Relaxed structures from a DFT study of the etch step CHF3(g) → CHF2 (on 1 Cu) + F (on 3 Cu) (CHF3 breaking its C-F bond) on bare Cu(111)

They can include metastable forms and reference structures, such as a clean host or a free molecule. Learned potentials proposed many of the starting structures, and made any amorphous part.

A slab (CCu64F3H), relaxed in r2SCAN+rVV10 with the first 32 atoms held:
69
Lattice="10.07 0 0 -5.035 8.7209 0 0 0 25" pbc="T T F"
Cu 0 1.454 6
Cu 2.518 1.454 6
Cu 5.035 1.454 6
Cu 7.553 1.454 6
Cu -1.259 3.634 6
Cu 1.259 3.634 6
Cu 3.776 3.634 6
Cu 6.294 3.634 6
Cu -2.517 5.814 6
Cu 0 5.814 6
Cu 2.517 5.814 6
Cu 5.035 5.814 6
Cu -3.776 7.994 6
Cu -1.259 7.994 6
Cu 1.259 7.994 6
Cu 3.776 7.994 6
Cu 1.259 0.727 8.056
Cu 3.776 0.727 8.056
Cu 6.294 0.727 8.056
Cu 8.811 0.727 8.056
Cu 0 2.907 8.056
Cu 2.517 2.907 8.056
Cu 5.035 2.907 8.056
Cu 7.552 2.907 8.056
Cu -1.259 5.087 8.056
Cu 1.259 5.087 8.056
Cu 3.776 5.087 8.056
Cu 6.294 5.087 8.056
Cu -2.518 7.267 8.056
Cu 0 7.267 8.056
Cu 2.518 7.267 8.056
Cu 5.035 7.267 8.056
Cu 2.51 0.005 10.101
Cu 5.027 0.004 10.1
Cu 7.544 0.004 10.1
Cu 10.062 0.005 10.101
Cu 1.251 2.185 10.101
Cu 3.768 2.185 10.101
Cu 6.286 2.185 10.102
Cu 8.804 2.183 10.096
Cu -0.006 4.366 10.096
Cu 2.509 4.365 10.101
Cu 5.027 4.365 10.103
Cu 7.543 4.366 10.101
Cu -1.266 6.545 10.101
Cu 1.251 6.546 10.1
Cu 3.768 6.546 10.101
Cu 6.286 6.545 10.103
Cu -0.011 1.46 12.139
Cu 2.507 1.46 12.138
Cu 5.025 1.458 12.137
Cu 7.545 1.458 12.136
Cu -1.264 3.637 12.122
Cu 1.248 3.64 12.139
Cu 3.764 3.639 12.137
Cu 6.284 3.638 12.139
Cu -2.526 5.82 12.139
Cu -0.008 5.818 12.136
Cu 2.507 5.82 12.138
Cu 5.023 5.821 12.136
Cu -3.787 8.002 12.137
Cu -1.268 8.001 12.137
Cu 1.249 8 12.137
Cu 3.766 8 12.138
H -1.555 3.79 14.904
F 6.537 3.653 15.206
F -2.464 5.544 15.247
C -2.358 4.231 15.503
F -2.129 4.072 16.807

A slab (CCu64F3H), relaxed in r2SCAN+rVV10 with the first 32 atoms held:
69
Lattice="10.07 0 0 -5.035 8.7209 0 0 0 25" pbc="T T F"
Cu 0 1.454 6
Cu 2.518 1.454 6
Cu 5.035 1.454 6
Cu 7.553 1.454 6
Cu -1.259 3.634 6
Cu 1.259 3.634 6
Cu 3.776 3.634 6
Cu 6.294 3.634 6
Cu -2.517 5.814 6
Cu 0 5.814 6
Cu 2.517 5.814 6
Cu 5.035 5.814 6
Cu -3.776 7.994 6
Cu -1.259 7.994 6
Cu 1.259 7.994 6
Cu 3.776 7.994 6
Cu 1.259 0.727 8.056
Cu 3.776 0.727 8.056
Cu 6.294 0.727 8.056
Cu 8.811 0.727 8.056
Cu 0 2.907 8.056
Cu 2.517 2.907 8.056
Cu 5.035 2.907 8.056
Cu 7.552 2.907 8.056
Cu -1.259 5.087 8.056
Cu 1.259 5.087 8.056
Cu 3.776 5.087 8.056
Cu 6.294 5.087 8.056
Cu -2.518 7.267 8.056
Cu 0 7.267 8.056
Cu 2.518 7.267 8.056
Cu 5.035 7.267 8.056
Cu 2.509 0.004 10.099
Cu 5.026 0.005 10.1
Cu 7.545 0.005 10.101
Cu 10.061 0.004 10.099
Cu 1.25 2.184 10.101
Cu 3.768 2.184 10.1
Cu 6.286 2.184 10.101
Cu 8.803 2.184 10.1
Cu -0.009 4.365 10.102
Cu 2.509 4.365 10.102
Cu 5.027 4.365 10.1
Cu 7.543 4.365 10.1
Cu -1.268 6.546 10.101
Cu 1.251 6.545 10.102
Cu 3.768 6.546 10.1
Cu 6.285 6.545 10.099
Cu -0.011 1.457 12.136
Cu 2.507 1.457 12.137
Cu 5.024 1.458 12.138
Cu 7.542 1.459 12.139
Cu -1.272 3.638 12.134
Cu 1.248 3.637 12.136
Cu 3.767 3.638 12.137
Cu 6.282 3.638 12.138
Cu -2.53 5.819 12.136
Cu -0.013 5.821 12.135
Cu 2.509 5.82 12.135
Cu 5.025 5.819 12.137
Cu -3.787 7.999 12.137
Cu -1.27 8 12.137
Cu 1.249 8.002 12.136
Cu 3.765 8 12.138
F 1.183 3.879 15.233
F 0.263 5.847 15.243
F 2.424 5.658 15.342
C 1.268 5.115 15.741
H 1.213 5.084 16.831

A slab (CCu64F3H), relaxed in r2SCAN+rVV10 with the first 32 atoms held:
69
Lattice="10.07 0 0 -5.035 8.7209 0 0 0 25" pbc="T T F"
Cu 0 1.454 6
Cu 2.518 1.454 6
Cu 5.035 1.454 6
Cu 7.553 1.454 6
Cu -1.259 3.634 6
Cu 1.259 3.634 6
Cu 3.776 3.634 6
Cu 6.294 3.634 6
Cu -2.517 5.814 6
Cu 0 5.814 6
Cu 2.517 5.814 6
Cu 5.035 5.814 6
Cu -3.776 7.994 6
Cu -1.259 7.994 6
Cu 1.259 7.994 6
Cu 3.776 7.994 6
Cu 1.259 0.727 8.056
Cu 3.776 0.727 8.056
Cu 6.294 0.727 8.056
Cu 8.811 0.727 8.056
Cu 0 2.907 8.056
Cu 2.517 2.907 8.056
Cu 5.035 2.907 8.056
Cu 7.552 2.907 8.056
Cu -1.259 5.087 8.056
Cu 1.259 5.087 8.056
Cu 3.776 5.087 8.056
Cu 6.294 5.087 8.056
Cu -2.518 7.267 8.056
Cu 0 7.267 8.056
Cu 2.518 7.267 8.056
Cu 5.035 7.267 8.056
Cu 2.508 0.006 10.097
Cu 5.029 0.006 10.096
Cu 7.544 0.005 10.101
Cu 10.061 0.005 10.1
Cu 1.251 2.185 10.102
Cu 3.768 2.185 10.101
Cu 6.286 2.184 10.1
Cu 8.803 2.184 10.101
Cu -0.008 4.364 10.101
Cu 2.509 4.365 10.101
Cu 5.027 4.365 10.101
Cu 7.544 4.365 10.104
Cu -1.268 6.544 10.1
Cu 1.251 6.546 10.099
Cu 3.768 6.546 10.1
Cu 6.286 6.545 10.103
Cu -0.01 1.459 12.14
Cu 2.508 1.458 12.139
Cu 5.025 1.458 12.139
Cu 7.542 1.458 12.138
Cu -1.267 3.637 12.137
Cu 1.249 3.639 12.138
Cu 3.765 3.638 12.138
Cu 6.282 3.637 12.135
Cu -2.527 5.82 12.144
Cu -0.008 5.82 12.134
Cu 2.507 5.82 12.138
Cu 5.022 5.82 12.136
Cu -3.787 8.003 12.133
Cu -1.267 8.003 12.124
Cu 1.247 8 12.138
Cu 3.766 8 12.137
H -1.471 7.582 14.805
F -2.544 5.903 15.049
C -1.894 6.951 15.594
F -2.766 7.638 16.336
F -0.934 6.473 16.388
